Relaxed structures from a DFT study of the aqueous cleavage of the Si-O bond of Si(OSiH3)F2-OSiH3 (a cluster model of SiO2) by H2SO4; 3 further explicit waters, its parts already together

They can include metastable forms and fragments. Learned potentials proposed many of the starting structures.

The reactants' complex (2 F, 14 H, 9 O, 1 S and 3 Si atoms, singlet), relaxed in B3LYP-D4 in a continuum of water:
29
pbc="F F F"
F 0.639 3.647 -0.447
Si 0.519 2.124 0.036
F 0.318 1.34 -1.347
O 1.905 1.741 0.717
Si 2.733 0.897 1.883
O -0.759 1.98 0.963
Si -2.327 2.058 1.482
O -1.885 -0.996 0.673
S -0.548 -1.669 1.209
O -0.495 -3.02 0.671
O -0.674 -1.579 2.648
O 0.558 -0.838 0.68
O 0.252 -2.118 -3.009
O -1.731 -0.58 -1.932
O 1.961 -1.598 -1.289
H 3.801 1.805 2.361
H 3.345 -0.307 1.285
H 1.836 0.553 3.005
H -2.614 3.471 1.824
H -2.468 1.215 2.685
H -3.235 1.616 0.403
H 2.493 -0.837 -1.584
H 0.024 -3.062 -2.997
H -0.553 -1.639 -2.686
H -1.313 0.297 -1.994
H -2.586 -0.497 -2.384
H -1.859 -0.873 -0.326
H 1.41 -1.294 -0.471
H 1.255 -1.836 -2.06

The products' complex (2 F, 14 H, 9 O, 1 S and 3 Si atoms, singlet), relaxed in B3LYP-D4 in a continuum of water:
29
pbc="F F F"
F -0.802 -0.352 2.595
Si -0.931 1.045 1.854
F -1.251 2.096 3.006
O -2.098 1.055 0.791
Si -2.909 1.111 -0.656
O -0.296 -1.678 -0.145
Si -1.615 -2.663 0.076
O 0.547 1.377 1.246
S 1.024 2.49 0.147
O 2.451 2.249 0.062
O 0.292 2.129 -1.069
O 0.636 3.768 0.695
O 0.744 -0.302 -1.992
O 1.977 -1.804 1.121
O 3.114 -0.294 -0.952
H -2.252 0.206 -1.621
H -2.901 2.505 -1.146
H -4.292 0.663 -0.39
H -2.766 -1.86 0.55
H -1.962 -3.282 -1.225
H -1.283 -3.705 1.076
H 0.529 -1.769 0.432
H 3.115 0.631 -0.618
H 0.234 -0.887 -1.308
H 1.725 -0.391 -1.732
H 1.993 -1.263 1.926
H 2.515 -1.304 0.466
H 3.946 -0.418 -1.434
H 0.514 0.648 -1.754

An intermediate (2 F, 14 H, 9 O, 1 S and 3 Si atoms, singlet), relaxed in B3LYP-D4 in a continuum of water:
29
pbc="F F F"
F 0.585 2.64 -1.695
Si -0.299 1.388 -0.972
F -1.695 2.137 -1.335
O 0.372 1.664 0.518
Si 1.372 2.894 1.043
O 0.277 0.237 -1.98
Si 1.323 0.127 -3.252
O -1.338 0.081 -0.11
S -2.087 -1.113 -0.648
O -1.173 -2.251 -0.754
O -2.836 -0.827 -1.84
O -3.108 -1.415 0.476
O 0.515 -0.531 2.196
O -1.95 -1.692 2.689
O 1.121 -2.191 0.424
H 2.68 2.84 0.354
H 1.562 2.648 2.491
H 0.728 4.21 0.835
H 0.848 0.948 -4.391
H 1.363 -1.299 -3.649
H 2.679 0.57 -2.85
H 0.963 -1.504 1.207
H 0.241 -2.239 -0.088
H 1.157 -0.337 2.898
H -1.054 -1.281 2.624
H -1.793 -2.628 2.896
H -2.637 -1.558 1.411
H 1.794 -1.82 -0.177
H 0.392 0.303 1.679

An intermediate (2 F, 14 H, 9 O, 1 S and 3 Si atoms, singlet), relaxed in B3LYP-D4 in a continuum of water:
29
pbc="F F F"
F 2.454 -1.263 -0.225
Si 0.911 -0.765 -0.59
F 0.279 -2.205 -0.201
O 1.239 -0.382 -2.145
Si 2.541 -0.325 -3.17
O -0.85 -0.222 -0.998
Si -1.392 0.385 -2.494
O 0.841 1.757 2.562
S 1.627 0.668 1.957
O 1.52 -0.58 2.706
O 2.98 1.067 1.643
O 0.846 0.427 0.59
O -1.632 2.089 2.05
O -2.29 -0.175 1.135
O -1.041 -1.706 2.856
H 3.584 0.567 -2.614
H 2.04 0.214 -4.453
H 3.09 -1.686 -3.369
H -2.823 0.668 -2.246
H -1.238 -0.648 -3.533
H -0.669 1.626 -2.825
H -0.977 -2.634 2.582
H -1.72 2.774 1.362
H -0.629 1.968 2.253
H -0.116 -1.372 2.85
H -1.491 -0.219 -0.202
H -1.871 -0.826 1.789
H -3.235 -0.389 1.073
H -1.978 1.187 1.658

A reactant or product on its own (2 F, 4 H, 5 O, 1 S and 2 Si atoms, singlet), relaxed in B3LYP-D4 in a continuum of water:
14
pbc="F F F"
O -2.582 -1.862 -1.157
S -1.655 -1.052 -0.445
O -1.985 0.269 -0.026
O -1.147 -1.787 0.84
O -0.351 -0.991 -1.333
Si 0.936 0.056 -1.338
F 2.159 -0.817 -1.828
F 0.653 1.125 -2.47
O 1.186 0.707 0.069
Si 0.976 1.596 1.467
H -0.97 -2.741 0.697
H 0.21 2.812 1.127
H 0.244 0.752 2.432
H 2.324 1.934 1.967
